Relaxed surfaces of V8B18Li5Mg2NaF2 (P3m1)

Miller indices refer to the conventional cell with roughly a = 3.0 Å, c = 46.0 Å. A slab's termination, or an adsorbate's site, needn't be the most stable one. Unless it was free, the lattice is the bulk crystal's, which may come from another functional.

A (10-17) slab (90 B, 10 F, 25 Li, 10 Mg, 5 Na and 40 V atoms), relaxed in r2SCAN with the first 65 atoms held:
180
Lattice="2.984 0 0 1.492 49.4654 0 0 0 26.8567" pbc="T T F"
Li 1.492 22.019 11.226
V 2.984 43.351 11.278
B 2.984 48.185 11.326
B 1.492 31.945 11.424
V 1.492 36.797 11.479
B 1.492 41.632 11.528
F 2.984 20.638 11.609
Li 2.984 30.172 11.653
B 2.984 35.073 11.728
B 1.492 4.962 11.928
Li 1.492 9.856 12
Li 1.492 19.276 11.999
B 1.492 47.87 12.128
V 2.984 3.238 12.176
B 2.984 8.088 12.231
Mg 2.984 12.773 12.22
Mg 2.984 26.933 12.231
B 2.984 41.317 12.33
B 1.492 1.526 12.429
V 2.984 46.15 12.378
Na 1.492 15.887 12.519
B 1.492 34.758 12.529
V 1.492 39.602 12.582
B 1.492 44.436 12.63
V 2.984 33.066 12.79
B 2.984 37.88 12.83
Li 2.984 23.816 12.857
B 1.492 7.775 13.033
B 1.492 31.317 13.028
B 2.984 1.211 13.231
F 1.492 22.423 13.236
V 2.984 6.025 13.271
B 2.984 44.121 13.431
B 1.492 4.332 13.532
V 2.984 48.954 13.48
Li 2.984 21.074 13.631
B 1.492 37.565 13.632
V 1.492 42.406 13.683
B 1.492 47.24 13.731
B 2.984 31 13.829
V 2.984 35.852 13.885
B 2.984 40.687 13.933
F 1.492 19.693 14.014
Li 1.492 29.226 14.058
B 1.492 34.128 14.133
B 2.984 4.017 14.333
Li 2.984 8.911 14.405
Li 2.984 18.331 14.404
B 2.984 46.925 14.533
V 1.492 2.293 14.582
B 1.492 7.143 14.636
Mg 1.492 11.828 14.626
Mg 1.492 25.988 14.636
B 1.492 40.372 14.735
B 2.984 0.581 14.834
V 1.492 45.205 14.783
Na 2.984 14.942 14.924
B 2.984 33.813 14.934
V 2.984 38.657 14.987
B 2.984 43.491 15.035
V 1.492 32.121 15.195
B 1.492 36.935 15.236
Li 1.492 22.871 15.263
B 2.984 6.83 15.439
B 2.984 30.372 15.433
Na 1.492 17.826 6.612
Mg 2.984 14.764 7.204
B 2.984 9.652 7.541
B 2.984 43.089 7.586
B 1.492 3.26 7.8
B 1.492 36.62 7.787
B 1.492 46.337 7.82
V 2.984 47.878 7.762
V 1.492 41.531 7.907
B 1.492 9.463 7.996
B 2.984 39.855 8.011
V 2.984 35.062 8.095
B 2.984 2.99 8.26
Li 2.984 25.517 8.322
B 1.492 33.459 8.283
B 2.984 45.859 8.425
V 2.984 7.797 8.64
F 1.492 24.258 8.648
B 1.492 39.37 8.583
B 1.492 6.195 8.749
V 1.492 1.375 8.819
B 1.492 49.126 8.81
B 2.984 32.973 8.945
V 1.492 44.219 8.863
Li 2.984 22.918 9.03
V 2.984 37.751 9.052
Li 1.492 31.242 9.178
B 2.984 42.554 9.179
B 2.984 5.803 9.406
F 1.492 21.592 9.364
B 1.492 36.059 9.38
Li 2.984 10.796 9.489
Li 2.984 20.309 9.497
Na 2.984 17.013 9.646
Mg 1.492 13.818 9.73
Mg 1.492 27.896 9.703
B 2.984 48.808 9.687
V 1.492 4.169 9.809
B 1.492 8.971 9.789
B 2.984 2.458 10.003
B 1.492 42.224 9.96
V 1.492 47.083 9.994
B 2.984 35.71 10.159
V 2.984 40.539 10.218
B 2.984 45.364 10.173
V 1.492 34.02 10.439
B 1.492 38.837 10.364
B 2.984 8.706 10.624
Li 1.492 24.767 10.565
B 2.984 32.274 10.573
B 1.492 2.146 10.823
V 1.492 6.935 10.928
F 2.984 23.408 10.94
B 1.492 45.061 11.005
V 2.984 0.416 11.092
B 2.984 5.268 11.114
B 2.984 38.512 11.205
F 2.984 21.562 15.521
B 1.492 0.259 15.642
V 1.492 5.068 15.681
B 2.984 3.375 15.929
Li 1.492 20.268 15.926
B 1.492 43.157 15.862
V 1.492 48.017 15.866
V 2.984 41.459 16.042
B 2.984 36.629 16.089
B 2.984 46.286 16.142
V 1.492 34.936 16.245
F 2.984 18.794 16.283
B 1.492 30.096 16.273
B 1.492 39.764 16.305
Li 2.984 28.266 16.384
B 2.984 33.231 16.502
B 1.492 3.056 16.744
Li 1.492 17.491 16.661
Li 1.492 7.914 16.816
V 2.984 1.341 16.959
B 1.492 45.969 16.964
B 2.984 6.189 17.057
Mg 2.984 10.722 17.133
B 2.984 39.427 17.085
Mg 2.984 25.086 17.183
V 2.984 44.221 17.185
B 1.492 32.919 17.276
B 2.984 49.088 17.275
V 1.492 37.734 17.413
V 2.984 31.274 17.608
B 1.492 42.576 17.589
B 1.492 5.811 17.818
F 1.492 20.65 17.824
V 2.984 4.137 17.939
Li 2.984 21.984 17.88
B 2.984 36.103 17.86
Na 1.492 13.726 17.975
B 1.492 29.545 18.018
V 2.984 47.054 18.137
Li 2.984 19.359 18.152
B 2.984 42.143 18.239
B 1.492 48.772 18.153
B 2.984 29.19 18.445
B 1.492 35.626 18.439
V 1.492 40.452 18.351
B 1.492 2.588 18.521
V 2.984 33.95 18.542
F 1.492 17.967 18.551
B 2.984 38.897 18.681
B 1.492 45.427 18.698
Li 1.492 27.477 18.864
B 1.492 32.382 18.86
Li 2.984 16.768 18.951
B 2.984 2.132 19.116
V 1.492 0.568 19.194
Li 2.984 6.771 19.181
B 2.984 45.181 19.169
Mg 1.492 24.188 19.669

A (01-17) slab (90 B, 10 F, 25 Li, 10 Mg, 5 Na and 40 V atoms), relaxed in r2SCAN with the first 112 atoms held:
180
Lattice="2.984 0 0 -1.492 49.4654 0 0 0 30.9178" pbc="T T F"
B 0 8.718 11.769
B 0 32.26 11.775
V 1.492 34.011 12.012
B 1.492 38.825 11.972
V 0 40.547 12.22
B 0 45.381 12.172
B 0 35.703 12.273
B 0 2.471 12.373
F 0 21.268 12.392
F 1.492 23.683 12.368
V 1.492 47.096 12.424
B 1.492 42.262 12.472
V 1.492 4.184 12.626
B 1.492 9.035 12.57
B 0 48.815 12.674
Li 0 10.801 12.802
B 0 5.907 12.874
Li 1.492 31.117 13.149
B 1.492 36.018 13.075
V 0 37.742 13.323
B 0 42.577 13.274
Mg 0 14.033 13.383
Mg 0 28.193 13.373
B 0 32.892 13.377
Li 1.492 25.391 13.548
V 1.492 44.296 13.524
B 1.492 49.13 13.476
Li 1.492 20.536 13.605
Li 0 22.965 13.576
B 1.492 39.455 13.575
V 1.492 1.379 13.728
B 1.492 6.223 13.676
B 0 46.011 13.776
V 0 7.916 13.936
Na 0 17.462 13.887
B 0 3.101 13.977
B 1.492 9.663 14.175
B 1.492 33.205 14.18
V 0 34.956 14.417
B 0 39.77 14.377
V 1.492 41.492 14.626
B 1.492 46.326 14.578
B 1.492 36.648 14.678
B 1.492 3.416 14.778
F 1.492 22.213 14.797
F 0 24.628 14.773
V 0 48.041 14.829
B 0 43.207 14.878
V 0 5.129 15.031
B 0 9.98 14.976
B 0 0.294 15.079
Li 1.492 11.746 15.207
B 1.492 6.852 15.279
B 0 36.963 15.48
Li 0 32.062 15.555
V 1.492 38.687 15.728
B 1.492 43.522 15.679
Mg 1.492 14.978 15.789
Mg 1.492 29.138 15.778
B 1.492 33.837 15.783
B 1.492 0.609 15.881
V 0 45.241 15.929
Li 0 21.481 16.01
Li 1.492 23.91 15.981
Li 0 26.336 15.953
B 0 40.4 15.98
V 0 2.324 16.133
B 0 7.168 16.081
B 1.492 46.956 16.181
V 1.492 8.861 16.341
Na 1.492 18.407 16.292
B 1.492 4.046 16.382
B 0 10.608 16.58
B 0 34.15 16.585
V 1.492 35.901 16.823
B 1.492 40.715 16.782
V 0 42.437 17.031
B 0 47.271 16.983
B 0 37.594 17.083
B 0 4.361 17.184
F 0 23.158 17.202
F 1.492 25.573 17.179
V 1.492 48.986 17.235
B 1.492 44.152 17.283
V 1.492 6.074 17.436
B 1.492 10.926 17.381
B 1.492 1.239 17.485
Li 0 12.691 17.613
B 0 7.797 17.684
B 1.492 37.908 17.885
Li 1.492 33.007 17.96
V 0 39.632 18.133
B 0 44.467 18.085
Mg 0 15.923 18.194
Mg 0 30.083 18.183
B 0 34.782 18.188
B 0 1.554 18.286
V 1.492 46.186 18.335
Li 1.492 22.426 18.415
Li 0 24.855 18.386
Li 1.492 27.281 18.359
B 1.492 41.345 18.386
V 1.492 3.269 18.538
B 1.492 8.113 18.486
B 0 47.901 18.586
V 0 9.806 18.746
Na 0 19.352 18.697
B 0 4.991 18.787
B 1.492 11.553 18.985
B 1.492 35.095 18.99
V 0 36.846 19.228
B 0 41.66 19.187
V 0 38.882 7.615
B 0 33.987 7.652
B 1.492 40.445 7.701
B 1.492 34.255 8.117
B 0 40.906 8.296
Mg 0 26.254 8.376
Li 1.492 29.326 8.369
V 0 35.874 8.659
B 1.492 37.602 8.652
B 0 31.071 8.761
V 1.492 42.486 8.874
Li 1.492 23.546 9.024
B 0 44.142 9.006
B 1.492 31.359 9.271
B 0 37.91 9.525
V 0 33.083 9.633
B 1.492 44.612 9.563
B 1.492 34.799 9.844
V 1.492 39.638 9.845
F 0 22.838 10.085
B 0 41.358 10.059
V 0 46.188 10.15
B 1.492 47.862 10.297
B 1.492 5.12 10.664
B 0 35.09 10.665
Li 0 30.163 10.818
Mg 1.492 27.217 10.864
V 1.492 36.827 10.934
B 1.492 41.66 10.878
B 0 48.326 10.867
B 1.492 31.955 10.973
B 0 5.374 11.132
V 0 43.362 11.15
Li 0 24.449 11.187
B 0 38.523 11.16
Li 1.492 22.011 11.318
B 1.492 45.079 11.344
V 0 0.435 11.456
B 1.492 2.102 11.615
V 1.492 7.057 11.674
B 1.492 48.257 19.328
V 1.492 0.463 19.502
F 1.492 23.993 19.531
F 0 26.377 19.475
B 1.492 5.281 19.607
V 0 6.998 19.807
B 0 11.804 19.803
Li 1.492 13.631 20.034
B 0 2.029 20.091
B 1.492 8.729 20.124
Li 1.492 25.685 20.59
B 1.492 2.491 20.662
Li 0 23.268 20.668
V 0 4.151 20.794
Mg 1.492 16.828 20.824
B 0 9.043 21
V 1.492 10.797 21.017
B 1.492 5.734 21.372
B 0 12.321 21.627
Na 1.492 20.398 21.558
F 0 24.797 21.814
B 0 6.204 21.962
V 1.492 7.767 22.028
B 1.492 12.689 22.099
Li 0 14.347 22.626
Li 1.492 24.078 22.892
Mg 0 17.884 23.303
Na 0 21.25 24.521

A (01-15) slab (90 B, 10 F, 25 Li, 10 Mg, 5 Na and 40 V atoms), relaxed in r2SCAN with the first 102 atoms held:
180
Lattice="2.984 0 0 -1.492 47.8179 0 0 0 30.6231" pbc="T T F"
F 1.492 22.885 11.867
V 0 0.062 12.01
V 0 38.484 11.963
V 1.492 9.445 12.06
Mg 1.492 15.587 12.126
F 0 25.29 12.087
B 1.492 1.748 12.431
B 0 4.883 12.446
B 1.492 33.884 12.359
B 1.492 40.163 12.386
B 0 43.299 12.401
B 0 11.16 12.474
V 0 35.602 12.772
V 1.492 44.984 12.822
V 1.492 6.562 12.869
Na 1.492 18.948 12.972
Li 0 22.035 13
Li 1.492 24.454 13.216
B 1.492 37.259 13.201
B 0 40.395 13.216
B 0 46.665 13.245
B 0 1.98 13.261
B 0 8.252 13.29
B 1.492 11.395 13.302
Li 0 26.871 13.432
Mg 1.492 29.676 13.54
Li 0 32.608 13.612
V 1.492 42.084 13.636
V 1.492 3.661 13.684
Li 0 13.128 13.711
B 1.492 34.351 14.017
B 0 37.492 14.03
B 0 5.349 14.105
B 1.492 8.485 14.119
B 0 43.765 14.059
B 1.492 46.898 14.075
F 0 23.584 14.355
V 1.492 0.761 14.498
V 0 10.144 14.548
V 1.492 39.182 14.451
Mg 0 16.285 14.614
F 1.492 25.988 14.575
B 0 34.582 14.847
B 0 2.446 14.919
B 1.492 5.582 14.934
B 0 40.861 14.874
B 1.492 43.997 14.889
B 1.492 11.858 14.962
V 1.492 36.3 15.26
V 0 45.683 15.31
V 0 7.261 15.358
Na 0 19.647 15.46
Li 1.492 22.733 15.488
B 1.492 2.679 15.749
Li 0 25.152 15.704
B 0 37.958 15.689
B 1.492 41.094 15.704
B 1.492 47.363 15.733
B 1.492 8.95 15.778
B 0 12.093 15.791
Li 1.492 27.569 15.921
Mg 0 30.375 16.028
Li 1.492 33.306 16.1
V 0 42.782 16.124
V 0 4.359 16.172
Li 1.492 13.827 16.199
B 0 35.05 16.505
B 1.492 38.19 16.519
B 1.492 44.463 16.548
B 1.492 6.047 16.593
B 0 9.184 16.607
B 0 47.596 16.563
F 1.492 24.282 16.843
V 0 39.881 16.939
V 0 1.459 16.986
V 1.492 10.842 17.037
Mg 1.492 16.984 17.102
F 0 26.687 17.063
B 1.492 35.28 17.335
B 1.492 3.144 17.408
B 0 6.28 17.422
B 0 12.557 17.45
B 1.492 41.559 17.362
B 0 44.696 17.377
V 0 36.998 17.748
V 1.492 7.959 17.846
V 1.492 46.381 17.799
Na 1.492 20.345 17.948
Li 0 23.432 17.977
B 1.492 0.244 18.222
B 0 3.377 18.237
Li 1.492 25.851 18.192
B 1.492 38.656 18.177
B 0 41.792 18.192
B 0 9.649 18.266
B 1.492 12.792 18.279
Li 0 28.268 18.409
Mg 1.492 31.073 18.516
Li 0 34.004 18.588
V 1.492 43.481 18.613
V 1.492 5.058 18.66
Li 0 14.525 18.687
B 1.492 38.976 7.625
B 0 39.199 8.106
Mg 1.492 28.238 8.378
B 1.492 35.993 8.408
B 0 6.936 8.524
Li 0 25.481 8.747
Li 0 31.286 8.682
V 1.492 40.776 8.833
B 0 36.115 8.945
B 1.492 7.162 9.01
B 0 42.398 9.138
B 1.492 32.968 9.259
B 0 3.953 9.366
V 1.492 37.852 9.514
V 0 8.77 9.717
F 1.492 24.674 9.73
B 1.492 42.798 9.731
B 0 33.212 9.784
B 1.492 4.023 9.904
B 0 39.534 9.881
B 1.492 10.333 10.039
V 1.492 34.91 10.323
V 0 5.864 10.408
V 0 44.306 10.473
B 0 10.714 10.735
B 0 36.584 10.673
B 1.492 39.739 10.727
B 1.492 7.54 10.776
B 1.492 45.945 10.761
Li 0 23.731 10.874
Mg 0 28.949 10.949
Li 1.492 26.168 10.988
Li 1.492 12.383 11.183
Li 1.492 31.877 11.215
V 0 41.406 11.216
V 0 3.059 11.319
B 0 46.369 11.357
B 0 33.653 11.53
B 1.492 36.809 11.518
B 1.492 43.089 11.548
B 1.492 4.635 11.605
B 0 7.77 11.624
B 1.492 35.723 19.041
B 0 0.456 19.078
B 0 6.739 19.138
B 0 38.926 19.1
B 1.492 9.904 19.177
F 0 24.879 19.244
V 1.492 40.525 19.205
B 0 45.001 19.259
V 1.492 2.137 19.404
V 0 11.622 19.389
F 1.492 27.255 19.429
Mg 0 17.631 19.807
B 0 36.115 19.769
B 0 3.807 19.886
B 1.492 45.423 19.862
B 1.492 6.999 20.03
V 1.492 37.598 20.043
V 0 8.609 20.121
B 1.492 13.093 20.133
V 0 47.063 20.153
Li 1.492 24.04 20.304
Li 0 26.455 20.469
B 0 13.41 20.647
B 1.492 4.028 20.723
B 0 0.76 20.897
Na 0 21.094 20.9
V 0 5.626 21.072
Li 1.492 15.004 21.339
B 1.492 1.16 21.495
F 1.492 25.446 21.6
V 0 2.784 21.798
Mg 1.492 18.42 22.387
B 1.492 4.472 22.456
Li 0 24.621 22.598
B 0 4.608 22.955
Na 1.492 21.64 23.938

A (01-16) slab (90 B, 10 F, 25 Li, 10 Mg, 5 Na and 40 V atoms), relaxed in r2SCAN with the first 116 atoms held:
180
Lattice="2.984 0 0 0 48.58 0 0 0 31.186" pbc="T T F"
B 1.492 36.446 11.638
B 1.492 3.799 11.726
B 0 33.308 11.786
B 0 0.666 11.872
V 0 38.155 11.971
V 0 5.497 12.063
B 0 10.346 12.248
B 0 42.986 12.162
B 1.492 39.853 12.308
B 1.492 7.206 12.396
V 1.492 44.691 12.497
Li 1.492 12.098 12.566
B 1.492 33.581 12.603
B 1.492 0.941 12.688
F 1.492 22.572 12.675
F 0 24.985 12.771
B 0 46.391 12.833
V 0 35.318 12.927
V 0 2.641 13.024
B 0 40.128 13.124
B 0 7.481 13.212
Mg 1.492 15.297 13.307
B 1.492 36.996 13.271
B 1.492 4.349 13.358
V 1.492 41.836 13.458
V 1.492 9.16 13.556
B 1.492 46.666 13.65
Li 0 21.781 13.85
B 0 43.536 13.795
B 0 10.893 13.881
Li 1.492 24.208 13.942
Li 0 32.371 13.919
Na 1.492 18.697 13.98
Li 0 26.633 14.034
Mg 1.492 29.44 13.997
V 0 48.366 13.986
B 0 37.27 14.087
B 0 4.624 14.175
B 1.492 34.133 14.235
B 1.492 1.491 14.321
V 1.492 38.98 14.42
V 1.492 6.322 14.512
B 1.492 43.811 14.611
B 1.492 11.17 14.697
B 0 8.031 14.845
B 0 40.678 14.757
V 0 45.516 14.946
Li 0 12.922 15.016
B 0 1.766 15.137
F 0 23.397 15.124
B 0 34.406 15.052
F 1.492 25.81 15.22
B 1.492 47.216 15.282
V 1.492 36.143 15.376
V 1.492 3.466 15.473
B 1.492 40.953 15.574
B 1.492 8.306 15.661
B 0 37.821 15.72
B 0 5.173 15.807
Mg 0 16.122 15.756
V 0 42.661 15.907
V 0 9.984 16.005
B 0 47.491 16.099
B 1.492 44.361 16.244
B 1.492 11.718 16.33
Li 1.492 22.606 16.299
V 1.492 0.611 16.435
Na 0 19.522 16.429
Li 0 25.033 16.391
Mg 0 30.265 16.446
Li 1.492 33.196 16.368
Li 1.492 27.458 16.483
B 1.492 38.095 16.536
B 1.492 5.448 16.624
B 0 34.958 16.684
B 0 2.316 16.77
V 0 39.805 16.869
V 0 7.147 16.961
B 0 11.995 17.146
B 0 44.636 17.06
B 1.492 41.503 17.206
B 1.492 8.856 17.294
V 1.492 46.341 17.395
Li 1.492 13.747 17.465
B 1.492 35.231 17.501
B 1.492 2.591 17.586
F 1.492 24.222 17.573
F 0 26.635 17.669
B 0 48.041 17.731
V 0 36.968 17.825
V 0 4.291 17.922
B 0 41.778 18.023
B 0 9.131 18.11
Mg 1.492 16.946 18.205
B 1.492 38.645 18.169
B 1.492 5.998 18.256
V 1.492 43.486 18.356
V 1.492 10.809 18.454
B 1.492 48.316 18.548
Li 0 23.431 18.748
B 0 45.186 18.693
B 0 12.543 18.779
Li 1.492 25.858 18.84
Li 0 34.021 18.817
V 0 1.436 18.884
Na 1.492 20.347 18.878
Li 0 28.282 18.932
Mg 1.492 31.089 18.896
B 0 38.92 18.985
B 0 6.273 19.073
B 1.492 35.783 19.133
B 1.492 3.141 19.219
V 1.492 40.63 19.318
V 1.492 7.971 19.41
B 1.492 45.461 19.509
B 1.492 12.82 19.595
B 1.492 38.424 7.622
B 0 38.673 8.088
B 1.492 35.489 8.557
V 1.492 40.29 8.731
Mg 1.492 27.743 8.913
B 0 41.929 8.953
Li 0 30.796 9.065
B 0 35.639 9.088
Li 0 25.008 9.423
B 1.492 42.359 9.523
B 1.492 32.507 9.555
V 1.492 37.399 9.568
B 0 39.098 9.842
B 0 6.527 10.141
B 0 32.776 10.067
V 0 43.909 10.188
F 1.492 24.25 10.448
B 1.492 45.568 10.415
V 1.492 34.5 10.519
B 1.492 6.758 10.626
B 1.492 39.346 10.675
B 0 36.192 10.791
B 0 46.004 11.007
B 0 3.584 11.125
V 0 41.04 11.073
V 0 8.383 11.263
B 1.492 42.737 11.321
Mg 0 28.577 11.448
B 1.492 9.951 11.523
Li 0 23.366 11.639
Li 1.492 25.804 11.63
Li 1.492 31.518 11.565
V 1.492 47.555 11.665
V 0 47.159 19.709
B 0 9.693 19.79
Li 0 14.602 19.898
F 0 24.943 19.936
B 0 36.197 19.876
F 1.492 27.328 19.999
B 0 3.392 20.053
V 1.492 37.689 20.071
V 1.492 5.1 20.339
B 1.492 0.122 20.373
B 0 6.803 20.72
B 1.492 9.983 20.672
V 0 11.724 20.767
Mg 0 17.744 20.871
B 0 0.559 20.965
Li 1.492 24.165 21.035
Li 0 26.579 21.082
V 1.492 2.211 21.186
B 1.492 13.233 21.431
B 1.492 7.085 21.625
V 0 8.695 21.662
B 0 3.781 21.829
Na 0 21.253 21.788
B 0 13.581 21.921
F 1.492 25.636 22.256
B 1.492 4.213 22.444
Li 1.492 15.21 22.527
V 0 5.775 22.612
Li 0 24.859 23.296
Mg 1.492 18.654 23.407
Na 1.492 21.953 24.788

A (10-17) slab (90 B, 10 F, 25 Li, 10 Mg, 5 Na and 40 V atoms), relaxed in r2SCAN with the first 68 atoms held:
180
Lattice="2.984 0 0 1.492 49.4654 0 0 0 26.8455" pbc="T T F"
B 2.984 46.011 11.247
V 1.492 1.379 11.295
B 1.492 6.222 11.347
Li 2.984 22.965 11.447
B 1.492 39.455 11.447
V 1.492 44.296 11.498
B 1.492 49.13 11.547
B 2.984 32.89 11.644
V 2.984 37.742 11.7
B 2.984 42.577 11.749
F 1.492 21.583 11.829
Li 1.492 31.117 11.873
B 1.492 36.018 11.948
B 2.984 5.907 12.149
Li 2.984 10.801 12.22
Li 2.984 20.221 12.22
B 2.984 48.815 12.348
V 1.492 4.184 12.397
Mg 1.492 13.718 12.441
B 1.492 9.033 12.451
Mg 1.492 27.878 12.452
B 2.984 2.471 12.649
B 1.492 42.262 12.55
V 1.492 47.096 12.598
Na 2.984 16.832 12.739
B 2.984 35.703 12.75
V 2.984 40.547 12.802
B 2.984 45.381 12.85
V 1.492 34.011 13.01
Li 1.492 24.761 13.078
B 1.492 38.825 13.051
B 2.984 32.262 13.249
B 2.984 8.72 13.254
B 1.492 2.156 13.451
V 1.492 6.971 13.492
F 2.984 23.368 13.456
V 2.984 0.434 13.7
B 1.492 45.066 13.652
B 2.984 5.277 13.752
Li 1.492 22.019 13.852
B 2.984 38.51 13.853
V 2.984 43.351 13.904
B 1.492 31.945 14.05
B 2.984 48.185 13.952
V 1.492 36.797 14.105
F 2.984 20.638 14.235
B 1.492 41.632 14.154
Li 2.984 30.172 14.278
B 2.984 35.073 14.353
B 1.492 4.962 14.554
Li 1.492 9.856 14.626
Li 1.492 19.276 14.625
V 2.984 3.238 14.802
Mg 2.984 12.773 14.846
B 1.492 47.87 14.754
B 2.984 8.088 14.857
Mg 2.984 26.933 14.857
B 2.984 41.317 14.956
V 2.984 46.15 15.004
B 1.492 1.526 15.055
Na 1.492 15.887 15.144
B 1.492 34.758 15.155
V 1.492 39.602 15.207
B 1.492 44.436 15.255
V 2.984 33.066 15.416
Li 2.984 23.816 15.483
B 2.984 37.88 15.456
B 1.492 31.317 15.654
Na 2.984 18.488 6.709
Li 2.984 12.411 7.187
Mg 1.492 15.401 7.305
Mg 1.492 29.535 7.416
B 1.492 1.113 7.603
B 1.492 10.775 7.737
B 2.984 4.374 7.836
V 1.492 5.914 7.8
B 1.492 44.052 7.802
V 1.492 49.012 7.928
B 2.984 37.574 8.012
B 2.984 47.338 8.036
V 2.984 42.494 8.133
B 2.984 10.418 8.217
B 1.492 40.812 8.241
V 1.492 36.012 8.318
B 1.492 3.89 8.441
Li 1.492 26.496 8.421
B 2.984 34.407 8.504
B 1.492 46.857 8.616
B 2.984 7.162 8.847
V 1.492 8.903 8.831
B 2.984 40.327 8.814
V 2.984 2.242 8.88
F 2.984 25.211 8.87
V 2.984 45.216 9.06
B 1.492 0.575 9.195
Li 1.492 23.881 9.241
B 1.492 33.92 9.167
V 1.492 38.701 9.28
Li 2.984 32.146 9.36
B 1.492 43.521 9.398
F 2.984 22.523 9.573
B 2.984 37.009 9.602
B 1.492 6.84 9.716
Li 1.492 21.25 9.697
Li 1.492 11.735 9.794
Na 1.492 17.869 9.764
Mg 2.984 14.676 9.9
B 2.984 0.251 9.979
V 2.984 5.111 10.017
B 2.984 9.907 10.043
Mg 2.984 28.864 9.966
B 1.492 3.39 10.189
B 2.984 43.182 10.178
V 2.984 48.026 10.235
B 1.492 36.658 10.38
V 1.492 41.489 10.443
B 1.492 46.318 10.386
B 2.984 39.786 10.595
V 2.984 34.968 10.657
Li 2.984 25.712 10.757
B 1.492 33.219 10.792
B 1.492 9.665 10.862
B 2.984 3.091 11.023
V 2.984 7.885 11.104
F 1.492 24.341 11.153
B 1.492 7.777 15.689
V 2.984 6.023 15.844
F 1.492 22.477 15.767
B 2.984 1.186 15.879
Li 2.984 21.156 16.133
B 2.984 44.12 16.113
V 2.984 48.955 16.058
B 1.492 4.316 16.157
B 1.492 37.578 16.313
V 1.492 42.413 16.265
B 1.492 47.253 16.324
F 1.492 19.75 16.51
B 2.984 31.041 16.494
V 2.984 35.882 16.466
B 2.984 40.72 16.527
Li 1.492 29.196 16.605
B 1.492 34.18 16.722
Li 2.984 18.396 16.899
B 2.984 3.986 16.979
Li 2.984 8.855 17.084
B 2.984 46.916 17.102
V 1.492 2.253 17.195
B 1.492 7.137 17.345
Mg 1.492 11.761 17.326
B 1.492 40.382 17.307
Mg 1.492 25.955 17.411
V 1.492 45.22 17.44
B 2.984 33.867 17.496
B 2.984 0.601 17.605
V 2.984 38.687 17.639
Li 1.492 22.919 17.817
V 1.492 32.223 17.83
B 2.984 43.578 17.888
B 2.984 6.679 17.979
F 2.984 21.636 18.032
V 1.492 5.101 18.142
B 1.492 37.052 18.081
Na 2.984 14.732 18.224
B 2.984 30.515 18.243
B 1.492 0.166 18.257
Li 1.492 20.312 18.368
V 1.492 47.939 18.368
B 1.492 43.093 18.464
V 2.984 41.41 18.571
B 2.984 3.435 18.717
B 1.492 30.136 18.66
B 2.984 36.574 18.659
B 2.984 46.383 18.698
F 2.984 18.968 18.793
V 1.492 34.899 18.762
B 1.492 39.851 18.902
Li 2.984 28.432 18.961
B 2.984 33.332 19.08
B 1.492 3.195 19.184
Li 1.492 17.749 19.207
